Relaxed structures: ZrTa2NbB4

In ZrTa2NbB4, every Nb atom was replaced by Ti or Mo. Each began in the structure of ZrTa2NbB4, and the atoms and the lattice relaxed within its symmetry.

ZrTa2NbB4 (Pmm2), relaxed in PBEsol (our DFT code):
{"group": "Pmm2", "cell": {"a": 3.162, "b": 3.311, "c": 8.876}, "sites": [["B", "1a", 0, 0, 0.701], ["B", "1b", 0, 0.5, 0.2121], ["B", "1c", 0.5, 0, 0.5858], ["B", "1d", 0.5, 0.5, 0.102], ["Nb", "1b", 0, 0.5, 0.5007], ["Ta", "1c", 0.5, 0, 0.296], ["Ta", "1d", 0.5, 0.5, 0.7837], ["Zr", "1a", 0, 0, 0.9997]]}

ZrTa2NbB4 (Pmm2), relaxed in TPSS (VASP):
{"group": "Pmm2", "cell": {"a": 3.175, "b": 3.325, "c": 8.914}, "sites": [["B", "1a", 0, 0, 0.7012], ["B", "1b", 0, 0.5, 0.2121], ["B", "1c", 0.5, 0, 0.5855], ["B", "1d", 0.5, 0.5, 0.1017], ["Nb", "1b", 0, 0.5, 0.5009], ["Ta", "1c", 0.5, 0, 0.296], ["Ta", "1d", 0.5, 0.5, 0.7836], ["Zr", "1a", 0, 0, 0]]}

ZrTa2TiB4 (Pmm2), relaxed in PBEsol (our DFT code):
{"group": "Pmm2", "cell": {"a": 3.118, "b": 3.32, "c": 8.832}, "sites": [["B", "1a", 0, 0, 0.6971], ["B", "1b", 0, 0.5, 0.2152], ["B", "1c", 0.5, 0, 0.5826], ["B", "1d", 0.5, 0.5, 0.1055], ["Ta", "1c", 0.5, 0, 0.2992], ["Ta", "1d", 0.5, 0.5, 0.7793], ["Ti", "1b", 0, 0.5, 0.5018], ["Zr", "1a", 0, 0, 0.0005]]}

ZrTa2TiB4 (Pmm2), relaxed in TPSS (VASP):
{"group": "Pmm2", "cell": {"a": 3.13, "b": 3.334, "c": 8.871}, "sites": [["B", "1a", 0, 0, 0.6972], ["B", "1b", 0, 0.5, 0.2152], ["B", "1c", 0.5, 0, 0.5824], ["B", "1d", 0.5, 0.5, 0.1052], ["Ta", "1c", 0.5, 0, 0.2992], ["Ta", "1d", 0.5, 0.5, 0.7794], ["Ti", "1b", 0, 0.5, 0.5018], ["Zr", "1a", 0, 0, 0.0007]]}

ZrTa2MoB4 (Pmm2), relaxed in PBEsol (our DFT code):
{"group": "Pmm2", "cell": {"a": 3.141, "b": 3.283, "c": 8.783}, "sites": [["B", "1a", 0, 0, 0.6985], ["B", "1b", 0, 0.5, 0.2143], ["B", "1c", 0.5, 0, 0.5828], ["B", "1d", 0.5, 0.5, 0.1043], ["Mo", "1b", 0, 0.5, 0.5004], ["Ta", "1c", 0.5, 0, 0.2997], ["Ta", "1d", 0.5, 0.5, 0.7806], ["Zr", "1a", 0, 0, 0.0004]]}

ZrTa2MoB4 (Pmm2), relaxed in TPSS (VASP):
{"group": "Pmm2", "cell": {"a": 3.155, "b": 3.299, "c": 8.823}, "sites": [["B", "1a", 0, 0, 0.6989], ["B", "1b", 0, 0.5, 0.2142], ["B", "1c", 0.5, 0, 0.5827], ["B", "1d", 0.5, 0.5, 0.1039], ["Mo", "1b", 0, 0.5, 0.5004], ["Ta", "1c", 0.5, 0, 0.2996], ["Ta", "1d", 0.5, 0.5, 0.7806], ["Zr", "1a", 0, 0, 0.0006]]}
